Relaxed crystal structures

NiGa2O4 (Imma), relaxed in r2SCAN+U:
{"group": "Imma", "cell": {"a": 5.79, "b": 5.909, "c": 8.256}, "sites": [["Ni", "4c", 0.25, 0.25, 0.25], ["Ga", "4a", 0, 0, 0], ["Ga", "4e", 0, 0.25, 0.6328], ["O", "8h", 0, 0.0066, 0.2369], ["O", "8i", 0.2352, 0.25, 0.0005]]}
